Relaxed surfaces of PdPtSe2 (Pmmm)

Miller indices refer to the conventional cell with roughly a = 3.7 Å, b = 3.7 Å, c = 6.5 Å. A slab's termination, or an adsorbate's site, needn't be the most stable one. Unless it was free, the lattice is the bulk crystal's, which may come from another functional.

A (001) slab (4 Pd, 4 Pt and 8 Se atoms), relaxed in r2SCAN:
16
Lattice="3.6674 0 0 0 7.3436 0 0 0 27.2189" pbc="T T F"
Se 0 0.384 8.684
Se 0 3.288 8.684
Pd 0 5.508 9.765
Pt 1.834 0.42 10.325
Pt 1.834 3.252 10.325
Se 0 0.108 11.963
Se 0 3.564 11.963
Pd 0 5.508 13.53
Pd 0 1.836 13.688
Se 0 3.78 15.256
Se 0 7.236 15.256
Pt 1.834 4.092 16.894
Pt 1.834 6.924 16.894
Pd 0 1.836 17.454
Se 0 4.056 18.535
Se 0 6.96 18.535

A (001) slab (2 Pd, 2 Pt and 4 Se atoms), relaxed in r2SCAN with the first 4 atoms held:
8
Lattice="3.6674 0 0 0 3.6718 0 0 0 25.5881" pbc="T T F"
Pt 1.834 0 10.375
Se 0 0 11.979
Pd 0 1.836 13.609
Se 0 0 15.24
Pd 0 1.836 7.322
Se 0 0 8.775
Pt 1.834 0 16.854
Se 0 0 18.434

A (011) slab (5 Pd, 5 Pt and 10 Se atoms), relaxed in r2SCAN:
20
Lattice="3.6674 0 0 0 7.4388 0 0 0 28.6367" pbc="T T F"
Se 0 6.256 7.306
Pd 0 1.045 8.077
Pt 1.834 4.955 8.256
Se 0 3.428 8.763
Se 0 0.378 10.352
Pt 1.834 6.342 10.959
Pd 0 2.718 11.108
Se 0 5.013 11.894
Se 0 2.198 13.527
Pt 1.834 0.812 14.318
Pd 0 4.531 14.318
Se 0 6.864 15.11
Se 0 4.049 16.743
Pd 0 6.344 17.529
Pt 1.834 2.72 17.678
Se 0 1.245 18.284
Se 0 5.634 19.874
Pt 1.834 4.107 20.381
Pd 0 0.578 20.559
Se 0 2.806 21.331

A (010) slab (8 Pd, 8 Pt and 16 Se atoms), relaxed in r2SCAN:
32
Lattice="3.6674 0 0 0 12.9389 0 0 0 28.9673" pbc="T T F"
Se 0 8.106 7.343
Se 0 11.302 7.343
Pt 1.834 9.704 7.632
Pd 0 6.482 9.063
Pd 0 12.927 9.063
Pt 1.834 9.704 10.512
Se 0 8.127 10.773
Se 0 11.281 10.773
Se 0 1.655 10.886
Se 0 4.815 10.886
Pt 1.834 3.235 11.091
Pd 0 6.507 12.64
Pd 0 12.901 12.64
Pt 1.834 3.235 14.276
Se 0 1.631 14.42
Se 0 4.838 14.42
Se 0 8.101 14.548
Se 0 11.308 14.548
Pt 1.834 9.704 14.691
Pd 0 0.038 16.327
Pd 0 6.432 16.327
Pt 1.834 9.704 17.876
Se 0 8.124 18.082
Se 0 11.284 18.082
Se 0 1.658 18.195
Se 0 4.812 18.195
Pt 1.834 3.235 18.455
Pd 0 0.012 19.904
Pd 0 6.457 19.904
Pt 1.834 3.235 21.335
Se 0 1.637 21.625
Se 0 4.833 21.625

A (012) slab (12 Pd, 12 Pt and 24 Se atoms), relaxed in r2SCAN with the first 16 atoms held:
48
Lattice="7.3348 0 0 0 9.7869 0 0 0 27.6397" pbc="T T F"
Se 0 2.312 11.994
Se 3.667 2.312 11.994
Se 0 7.187 12.015
Se 3.667 7.187 12.015
Pd 0 9.643 12.005
Pd 3.667 9.643 12.005
Pt 1.834 6.127 13.218
Pt 5.501 6.127 13.218
Se 0 0.156 14.442
Se 3.667 0.156 14.442
Pd 0 2.611 14.432
Pd 3.667 2.611 14.432
Se 0 5.067 14.422
Se 3.667 5.067 14.422
Pt 1.834 8.882 15.645
Pt 5.501 8.882 15.645
Se 0.627 6.734 7.13
Se 3.04 6.734 7.13
Se 0.009 1.926 7.308
Se 3.658 1.926 7.308
Pd 0.332 4.291 7.317
Pd 3.336 4.291 7.317
Pt 1.834 0.912 8.576
Pt 5.501 0.928 8.575
Pd 0.207 6.941 9.566
Pd 3.46 6.941 9.566
Se 0.014 9.437 9.584
Se 3.653 9.437 9.584
Se 0.021 4.499 9.651
Se 3.647 4.499 9.651
Pt 1.834 3.311 10.732
Pt 5.501 3.316 10.709
Se 0 7.772 16.813
Se 3.668 7.772 16.813
Se 0 2.884 16.879
Se 3.667 2.884 16.879
Pd 3.67 5.328 16.857
Pd 7.332 5.328 16.857
Pt 1.834 1.85 18.108
Pt 5.501 1.848 18.107
Pt 1.834 4.685 18.822
Pt 5.501 4.685 18.827
Pd 0.003 8.16 19.165
Pd 3.664 8.16 19.165
Se 0.001 0.782 19.341
Se 3.667 0.782 19.341
Se 0.001 5.791 19.845
Se 3.666 5.791 19.845

A (001) slab (8 Pd, 8 Pt and 16 Se atoms), relaxed in r2SCAN:
32
Lattice="7.3348 0 0 3.6674 7.3436 0 0 0 27.2189" pbc="T T F"
Se 3.719 0.36 8.677
Se 7.323 0.36 8.677
Se 3.664 3.312 8.674
Se 7.378 3.314 8.674
Pd 4.166 5.508 9.529
Pd 6.884 5.508 9.538
Pt 5.522 0.373 10.338
Pt 1.854 0.46 10.324
Pt 5.522 3.209 10.33
Pt 1.854 3.32 10.327
Se 3.679 0.114 11.957
Se 7.364 0.113 11.956
Se 3.687 3.572 11.953
Se 7.356 3.572 11.955
Pd 3.725 5.513 13.524
Pd 7.279 5.514 13.523
Pd 3.612 1.844 13.663
Pd 7.393 1.843 13.663
Se 3.65 3.786 15.233
Se 7.316 3.785 15.232
Se 3.658 7.243 15.229
Se 7.308 7.244 15.231
Pt 9.15 6.984 16.848
Pt 5.483 4.037 16.86
Pt 9.15 4.148 16.856
Pt 5.483 6.898 16.862
Pd 7.788 1.849 17.648
Pd 3.171 1.85 17.657
Se 3.673 4.045 18.513
Se 7.294 4.044 18.512
Se 3.618 6.997 18.509
Se 7.349 6.997 18.51
